Relaxed structures: SrNi2Si2N

One point defect at a time was put into SrNi2Si2N: N vacancy; Ni vacancy; Si-on-Ni antisite. The perfect cell has 30 atoms. Its lattice was held, and the atoms relaxed.

SrNi2Si2N (I4/mmm), relaxed in r2SCAN+rVV10:
{"group": "I4/mmm", "cell": {"a": 3.81, "c": 11.833}, "sites": [["N", "2b", 0, 0, 0.5], ["Ni", "4d", 0, 0.5, 0.25], ["Si", "4e", 0, 0, 0.3541], ["Sr", "2a", 0, 0, 0]]}

A neutral N vacancy in SrNi2Si2N (I4/mmm), 30-atom cell, relaxed in r2SCAN:
{"group": "I4/m", "cell": {"a": 8.556, "c": 11.832}, "sites": [["N", "8h", 0.0963, 0.7012, 0], ["Ni", "4d", 0, 0.5, 0.25], ["Ni", "16i", 0.1021, 0.2014, 0.2499], ["Si", "4e", 0, 0, 0.3479], ["Si", "16i", 0.0977, 0.7002, 0.1461], ["Sr", "2a", 0, 0, 0], ["Sr", "8h", 0.1002, 0.7013, 0.5]]}

A neutral N vacancy in SrNi2Si2N (I4/mmm), 30-atom cell, relaxed in PBEsol:
{"group": "I4/m", "cell": {"a": 8.491, "c": 11.857}, "sites": [["N", "8h", 0.0962, 0.7019, 0], ["Ni", "4d", 0, 0.5, 0.25], ["Ni", "16i", 0.1009, 0.1999, 0.2514], ["Si", "4e", 0, 0, 0.3549], ["Si", "16i", 0.0981, 0.7009, 0.1462], ["Sr", "2a", 0, 0, 0], ["Sr", "8h", 0.1003, 0.6999, 0.5]]}

A neutral N vacancy in SrNi2Si2N (I4/mmm), 30-atom cell, relaxed in r2SCAN+rVV10:
{"group": "I4/m", "cell": {"a": 8.52, "c": 11.833}, "sites": [["N", "8h", 0.0963, 0.7013, 0], ["Ni", "4d", 0, 0.5, 0.25], ["Ni", "16i", 0.1017, 0.201, 0.2503], ["Si", "4e", 0, 0, 0.3504], ["Si", "16i", 0.0978, 0.7004, 0.146], ["Sr", "2a", 0, 0, 0], ["Sr", "8h", 0.1002, 0.701, 0.5]]}

A neutral Ni vacancy in SrNi2Si2N (I4/mmm), 30-atom cell, relaxed in r2SCAN:
{"group": "I-4", "cell": {"a": 8.556, "c": 11.832}, "sites": [["N", "2c", 0, 0.5, 0.25], ["N", "8g", 0.0982, 0.1966, 0.7549], ["Ni", "2b", 0, 0, 0.5], ["Ni", "8g", 0.1022, 0.7026, 0.4982], ["Ni", "8g", 0.1023, 0.6937, 0.9983], ["Si", "4f", 0, 0.5, 0.1039], ["Si", "8g", 0.0964, 0.1986, 0.6074], ["Si", "8g", 0.0995, 0.1971, 0.9022], ["Sr", "2d", 0, 0.5, 0.75], ["Sr", "8g", 0.1022, 0.2025, 0.2492]]}

A neutral Ni vacancy in SrNi2Si2N (I4/mmm), 30-atom cell, relaxed in PBEsol:
{"group": "I-4", "cell": {"a": 8.491, "c": 11.857}, "sites": [["N", "2c", 0, 0.5, 0.25], ["N", "8g", 0.0978, 0.1958, 0.7549], ["Ni", "2b", 0, 0, 0.5], ["Ni", "8g", 0.1023, 0.6932, 0.9981], ["Ni", "8g", 0.1039, 0.702, 0.4988], ["Si", "4f", 0, 0.5, 0.1039], ["Si", "8g", 0.096, 0.1986, 0.6076], ["Si", "8g", 0.0969, 0.1913, 0.9026], ["Sr", "2d", 0, 0.5, 0.75], ["Sr", "8g", 0.1033, 0.203, 0.2505]]}

A neutral Ni vacancy in SrNi2Si2N (I4/mmm), 30-atom cell, relaxed in r2SCAN+rVV10:
{"group": "I-4", "cell": {"a": 8.52, "c": 11.833}, "sites": [["N", "2c", 0, 0.5, 0.25], ["N", "8g", 0.098, 0.1964, 0.7549], ["Ni", "2b", 0, 0, 0.5], ["Ni", "8g", 0.1023, 0.6936, 0.9983], ["Ni", "8g", 0.1026, 0.7025, 0.4984], ["Si", "4f", 0, 0.5, 0.104], ["Si", "8g", 0.0963, 0.1986, 0.6076], ["Si", "8g", 0.0988, 0.1957, 0.9022], ["Sr", "2d", 0, 0.5, 0.75], ["Sr", "8g", 0.1025, 0.2027, 0.2496]]}

A neutral Si-on-Ni antisite in SrNi2Si2N (I4/mmm), 30-atom cell, relaxed in r2SCAN:
{"group": "I-4", "cell": {"a": 8.556, "c": 11.832}, "sites": [["N", "2c", 0, 0.5, 0.25], ["N", "8g", 0.1003, 0.1991, 0.7488], ["Ni", "2b", 0, 0, 0.5], ["Ni", "8g", 0.0979, 0.7008, 0.0003], ["Ni", "8g", 0.0983, 0.702, 0.4988], ["Si", "2a", 0, 0, 0], ["Si", "4f", 0, 0.5, 0.1041], ["Si", "8g", 0.1013, 0.202, 0.6029], ["Si", "8g", 0.1065, 0.2113, 0.8941], ["Sr", "2d", 0, 0.5, 0.75], ["Sr", "8g", 0.0981, 0.1988, 0.2474]]}

A neutral Si-on-Ni antisite in SrNi2Si2N (I4/mmm), 30-atom cell, relaxed in PBEsol:
{"group": "I-4", "cell": {"a": 8.491, "c": 11.857}, "sites": [["N", "2c", 0, 0.5, 0.25], ["N", "8g", 0.1002, 0.1993, 0.7486], ["Ni", "2b", 0, 0, 0.5], ["Ni", "8g", 0.0976, 0.7015, 0.0004], ["Ni", "8g", 0.098, 0.702, 0.4984], ["Si", "2a", 0, 0, 0], ["Si", "4f", 0, 0.5, 0.1043], ["Si", "8g", 0.1011, 0.2021, 0.603], ["Si", "8g", 0.1071, 0.2122, 0.8937], ["Sr", "2d", 0, 0.5, 0.75], ["Sr", "8g", 0.0979, 0.1987, 0.2469]]}

A neutral Si-on-Ni antisite in SrNi2Si2N (I4/mmm), 30-atom cell, relaxed in r2SCAN+rVV10:
{"group": "I-4", "cell": {"a": 8.52, "c": 11.833}, "sites": [["N", "2c", 0, 0.5, 0.25], ["N", "8g", 0.1002, 0.1992, 0.7488], ["Ni", "2b", 0, 0, 0.5], ["Ni", "8g", 0.0979, 0.7009, 0.0003], ["Ni", "8g", 0.0982, 0.702, 0.4987], ["Si", "2a", 0, 0, 0], ["Si", "4f", 0, 0.5, 0.1043], ["Si", "8g", 0.1012, 0.202, 0.6031], ["Si", "8g", 0.1067, 0.2115, 0.8939], ["Sr", "2d", 0, 0.5, 0.75], ["Sr", "8g", 0.0981, 0.1987, 0.2473]]}
